Relaxed structures from a DFT study of dicobalt hexacarbonyl tert-butylacetylene adsorbed on Si(111), with one H on each top Si atom

They can include metastable forms and reference structures, such as a clean host or a free molecule. Learned potentials proposed many of the starting structures, and made any amorphous part.

A slab (C12Co2H28O6Si54), relaxed in r2SCAN+rVV10 with the first 27 atoms held:
102
Lattice="11.531 0 0 -5.7655 9.9862 0 0 0 34" pbc="T T F"
H 1.922 1.11 5
H 5.766 1.11 5
H 9.609 1.11 5
H 0 4.438 5
H 3.844 4.438 5
H 7.687 4.438 5
H -1.922 7.767 5
H 1.922 7.767 5
H 5.766 7.767 5
Si 1.922 1.11 6.496
Si 5.766 1.11 6.496
Si 9.609 1.11 6.496
Si 0 4.438 6.496
Si 3.844 4.438 6.496
Si 7.687 4.438 6.496
Si -1.922 7.767 6.496
Si 1.922 7.767 6.496
Si 5.766 7.767 6.496
Si 0 0 7.28
Si 3.844 0 7.28
Si 7.687 0 7.28
Si -1.922 3.329 7.28
Si 1.922 3.329 7.28
Si 5.766 3.329 7.28
Si -3.844 6.657 7.28
Si 0 6.657 7.28
Si 3.844 6.657 7.28
Si 3.844 0.001 9.628
Si 7.684 -0.001 9.63
Si 1.923 3.327 9.628
Si 5.764 3.328 9.628
Si 9.608 3.328 9.629
Si -0.001 6.656 9.63
Si 3.842 6.655 9.63
Si 7.687 6.656 9.629
Si 5.764 9.985 9.628
Si 0.001 2.219 10.411
Si 3.844 2.219 10.421
Si 7.685 2.219 10.415
Si -1.922 5.546 10.417
Si 1.92 5.544 10.418
Si 5.765 5.545 10.415
Si -3.842 8.877 10.41
Si -0.003 8.875 10.418
Si 3.842 8.875 10.415
Si 0.003 2.221 12.76
Si 3.845 2.219 12.775
Si 7.681 2.222 12.766
Si -1.924 5.545 12.768
Si 1.918 5.539 12.769
Si 5.767 5.54 12.766
Si -3.839 8.877 12.759
Si -0.008 8.875 12.77
Si 3.841 8.873 12.768
Si 1.921 1.107 13.529
Si 5.767 1.106 13.538
Si 9.608 1.116 13.509
Si -0.005 4.434 13.536
Si 3.844 4.439 13.538
Si 7.689 4.437 13.539
Si -1.927 7.762 13.535
Si 1.913 7.759 13.519
Si 5.773 7.761 13.51
H 1.92 1.105 15.025
H 5.77 1.105 15.034
H 9.611 1.139 15.003
H -0.01 4.421 15.03
H 3.846 4.442 15.034
H 7.69 4.437 15.032
H 1.902 7.75 15.011
H -1.943 7.763 15.029
H 5.796 7.755 15.004
H 3.858 8.878 15.76
H -0.23 1.362 16.699
C 3.801 8.851 16.836
H -4.692 9.109 16.754
O -0.073 8.499 17.14
O 7.917 2.241 17.165
O 1.629 5.631 17.155
O 5.964 5.79 17.19
C 8.077 1.172 17.541
C 2.45 6.33 17.534
C 0.935 8.886 17.516
C 5.104 6.446 17.562
C -0.128 1.4 17.786
C -4.628 9.228 17.837
C 4.443 9.24 17.945
H 0.799 1.925 18.025
Co 3.748 7.402 18.122
Co 2.496 9.512 18.108
H -3.723 9.796 18.067
H -0.958 1.979 18.192
H -4.532 8.241 18.291
C 5.675 9.972 18.387
C 0.005 0.076 19.909
C 3.849 7.134 19.883
C 2.293 9.733 19.867
H 0.91 0.615 20.195
H 10.68 0.608 20.326
H 5.813 9.069 20.358
O 3.913 6.965 21.01
O 2.163 9.871 20.993

A slab (C12Co2H28O6Si54), relaxed in r2SCAN+rVV10 with the first 27 atoms held:
102
Lattice="11.531 0 0 -5.7655 9.9862 0 0 0 34" pbc="T T F"
H 1.922 1.11 5
H 5.766 1.11 5
H 9.609 1.11 5
H 0 4.438 5
H 3.844 4.438 5
H 7.687 4.438 5
H -1.922 7.767 5
H 1.922 7.767 5
H 5.766 7.767 5
Si 1.922 1.11 6.496
Si 5.766 1.11 6.496
Si 9.609 1.11 6.496
Si 0 4.438 6.496
Si 3.844 4.438 6.496
Si 7.687 4.438 6.496
Si -1.922 7.767 6.496
Si 1.922 7.767 6.496
Si 5.766 7.767 6.496
Si 0 0 7.28
Si 3.844 0 7.28
Si 7.687 0 7.28
Si -1.922 3.329 7.28
Si 1.922 3.329 7.28
Si 5.766 3.329 7.28
Si -3.844 6.657 7.28
Si 0 6.657 7.28
Si 3.844 6.657 7.28
Si 3.843 0.001 9.63
Si 11.53 -0.001 9.631
Si -1.921 3.33 9.63
Si 1.922 3.328 9.63
Si 5.763 3.328 9.623
Si -3.842 6.657 9.629
Si -0.001 6.657 9.631
Si 3.841 6.657 9.629
Si 1.92 9.985 9.629
Si 0 2.219 10.419
Si 3.845 2.22 10.416
Si 7.685 2.22 10.405
Si -1.921 5.548 10.422
Si 1.921 5.546 10.419
Si 5.765 5.545 10.405
Si -3.843 8.876 10.418
Si -0.002 8.876 10.418
Si 3.842 8.875 10.417
Si 5.766 5.537 12.75
Si 0.001 2.22 12.772
Si 3.851 2.223 12.768
Si 7.677 2.226 12.75
Si -1.924 5.546 12.777
Si 1.921 5.543 12.772
Si -3.842 8.876 12.771
Si -0.005 8.878 12.77
Si 3.839 8.873 12.771
Si 1.931 1.114 13.522
Si 5.77 1.11 13.534
Si 9.595 1.116 13.505
Si -0.001 4.437 13.54
Si 3.848 4.441 13.535
Si 7.684 4.436 13.533
Si -1.922 7.766 13.539
Si 1.914 7.763 13.529
Si 5.766 7.751 13.506
H 1.947 1.122 15.014
H 5.787 1.117 15.029
H 9.562 1.134 14.997
H 0.002 4.434 15.037
H 3.864 4.45 15.03
H 7.667 4.429 15.025
H 5.77 7.714 14.998
H -1.922 7.77 15.036
H 1.901 7.76 15.024
H 5.711 9.965 15.702
H 3.968 7.521 16.544
H 2.678 9.776 16.604
C 5.726 9.984 16.778
O 9.326 3.084 17.13
O 3.815 0.306 17.208
O 2.14 3.197 17.191
O 7.332 6.578 17.182
C -1.357 2.412 17.502
C 1.301 2.502 17.537
C -4.366 7.651 17.542
C 3.827 7.464 17.625
C -2.972 9.913 17.554
C 2.581 9.633 17.682
H 2.885 6.945 17.822
H 1.664 9.069 17.87
C 5.038 9.593 17.86
H 4.636 6.868 18.049
Co -0.022 1.436 18.079
Co -4.558 9.301 18.096
H 8.243 0.625 18.154
C 3.785 8.866 18.251
C -0.171 1.696 19.837
C 3.645 8.746 19.767
C -4.422 9.071 19.859
H 2.719 8.225 20.016
H 4.476 8.184 20.196
H 3.615 9.73 20.239
O -0.268 1.861 20.963
O -4.34 8.926 20.988

A slab (C12Co2H28O6Si54), relaxed in r2SCAN+rVV10 with the first 27 atoms held:
102
Lattice="11.531 0 0 -5.7655 9.9862 0 0 0 34" pbc="T T F"
H 1.922 1.11 5
H 5.766 1.11 5
H 9.609 1.11 5
H 0 4.438 5
H 3.844 4.438 5
H 7.687 4.438 5
H -1.922 7.767 5
H 1.922 7.767 5
H 5.766 7.767 5
Si 1.922 1.11 6.496
Si 5.766 1.11 6.496
Si 9.609 1.11 6.496
Si 0 4.438 6.496
Si 3.844 4.438 6.496
Si 7.687 4.438 6.496
Si -1.922 7.767 6.496
Si 1.922 7.767 6.496
Si 5.766 7.767 6.496
Si 0 0 7.28
Si 3.844 0 7.28
Si 7.687 0 7.28
Si -1.922 3.329 7.28
Si 1.922 3.329 7.28
Si 5.766 3.329 7.28
Si -3.844 6.657 7.28
Si 0 6.657 7.28
Si 3.844 6.657 7.28
Si 3.847 -0.001 9.629
Si -1.921 3.326 9.629
Si 1.923 3.327 9.632
Si 5.767 3.328 9.63
Si -3.843 6.655 9.623
Si 0.003 6.658 9.629
Si 3.845 6.656 9.63
Si 1.923 9.985 9.631
Si 5.765 9.984 9.629
Si 0.001 2.216 10.418
Si 3.847 2.218 10.418
Si 7.688 2.218 10.418
Si -1.921 5.547 10.405
Si 1.923 5.547 10.419
Si 5.77 5.548 10.415
Si -3.841 8.872 10.405
Si 0.002 8.876 10.422
Si 3.845 8.874 10.42
Si 0 2.214 12.771
Si 3.85 2.218 12.771
Si 7.688 2.22 12.771
Si 1.925 5.547 12.772
Si -1.926 5.551 12.75
Si 5.777 5.551 12.766
Si -3.839 8.862 12.75
Si 0.001 8.874 12.777
Si 3.847 8.871 12.773
Si 1.927 1.091 13.505
Si 5.77 1.107 13.539
Si 9.607 1.104 13.532
Si -0.009 4.442 13.51
Si 3.857 4.442 13.52
Si 7.696 4.438 13.533
Si -1.92 7.761 13.533
Si 1.924 7.764 13.54
Si 5.773 7.768 13.535
H 1.93 1.053 14.996
H 5.773 1.112 15.035
H 9.599 1.101 15.028
H 7.715 4.447 15.027
H -0.04 4.457 15.003
H 3.874 4.455 15.011
H -1.935 7.748 15.025
H 1.925 7.762 15.037
H 5.789 7.776 15.029
H 1.911 3.291 15.711
H 0.237 0.777 16.593
H -1.072 3.011 16.699
C 1.964 3.29 16.787
O 5.836 3.667 17.123
O -2.117 9.897 17.08
O -0.237 6.328 17.239
O 4.101 6.521 17.175
C 3.473 0.975 17.462
C 4.829 3.263 17.482
C 3.286 5.807 17.539
C 0.632 5.668 17.583
C 0.142 0.716 17.68
C -1.138 2.862 17.779
H 10.752 0.178 17.913
C 1.321 2.869 17.884
H 9.494 2.28 17.99
H 0.98 0.135 18.069
Co 3.269 2.611 18.051
Co 2 4.709 18.108
C 0.096 2.116 18.311
H -1.246 3.836 18.259
C 0.005 1.99 19.83
C 3.465 2.351 19.804
C 1.905 4.935 19.874
H 10.63 1.446 20.105
H 0.861 1.445 20.231
H -0.032 2.971 20.305
O 3.591 2.185 20.927
O 1.845 5.078 21.005

A slab (C12Co2H28O6Si54), relaxed in r2SCAN+rVV10 with the first 27 atoms held:
102
Lattice="11.531 0 0 -5.7655 9.9862 0 0 0 34" pbc="T T F"
H 1.922 1.11 5
H 5.766 1.11 5
H 9.609 1.11 5
H 0 4.438 5
H 3.844 4.438 5
H 7.687 4.438 5
H -1.922 7.767 5
H 1.922 7.767 5
H 5.766 7.767 5
Si 1.922 1.11 6.496
Si 5.766 1.11 6.496
Si 9.609 1.11 6.496
Si 0 4.438 6.496
Si 3.844 4.438 6.496
Si 7.687 4.438 6.496
Si -1.922 7.767 6.496
Si 1.922 7.767 6.496
Si 5.766 7.767 6.496
Si 0 0 7.28
Si 3.844 0 7.28
Si 7.687 0 7.28
Si -1.922 3.329 7.28
Si 1.922 3.329 7.28
Si 5.766 3.329 7.28
Si -3.844 6.657 7.28
Si 0 6.657 7.28
Si 3.844 6.657 7.28
Si 0.001 0 9.629
Si -1.921 3.328 9.63
Si 1.923 3.327 9.629
Si 5.767 3.326 9.63
Si -3.841 6.657 9.63
Si 0 6.659 9.628
Si 3.845 6.657 9.629
Si -1.92 9.985 9.627
Si 1.921 9.985 9.628
Si 0.001 2.218 10.418
Si 3.845 2.216 10.415
Si 7.69 2.216 10.418
Si -1.918 5.547 10.418
Si 1.921 5.548 10.41
Si 5.768 5.546 10.415
Si -3.84 8.876 10.414
Si 0 8.876 10.42
Si 3.843 8.876 10.411
Si 0.004 2.216 12.768
Si 3.844 2.211 12.766
Si 7.693 2.211 12.77
Si -1.913 5.547 12.77
Si 1.918 5.548 12.759
Si 5.77 5.545 12.768
Si -3.837 8.88 12.765
Si -0.001 8.877 12.774
Si 3.841 8.878 12.76
Si 1.923 1.108 13.538
Si 5.768 1.11 13.538
Si 9.617 1.105 13.536
Si 0.007 4.433 13.536
Si 3.838 4.433 13.509
Si 7.699 4.431 13.52
Si -1.922 7.764 13.538
Si 1.923 7.765 13.528
Si 5.768 7.774 13.509
H 1.922 1.107 15.031
H 5.767 1.113 15.034
H 9.622 1.092 15.03
H 0.022 4.435 15.03
H 3.815 4.425 15.002
H 7.711 4.423 15.012
H -1.926 7.764 15.034
H 1.923 7.762 15.024
H 5.766 7.797 15.003
H 5.751 5.554 15.756
H 2.745 5.74 16.73
H 4.025 7.996 16.679
C 5.794 5.527 16.832
O 8 2.333 17.161
O 3.663 2.437 17.165
O -1.872 5.223 17.152
O -4.136 8.924 17.192
C 7.166 3.02 17.535
C 4.512 3.103 17.544
C -2.884 5.597 17.532
C -4.287 7.852 17.562
C 2.675 5.86 17.813
C 3.912 8.034 17.765
C 5.134 5.903 17.935
H 1.762 6.416 18.037
H 2.975 8.545 17.994
Co 5.851 4.075 18.116
Co 7.076 6.201 18.12
H 4.73 8.626 18.178
H 2.589 4.871 18.267
C 3.89 6.62 18.369
C 5.741 3.802 19.875
C 7.26 6.42 19.88
C 3.785 6.713 19.889
H 2.868 7.235 20.168
H 3.762 5.722 20.343
H 4.628 7.264 20.308
O 5.669 3.629 21.001
O 7.377 6.558 21.008
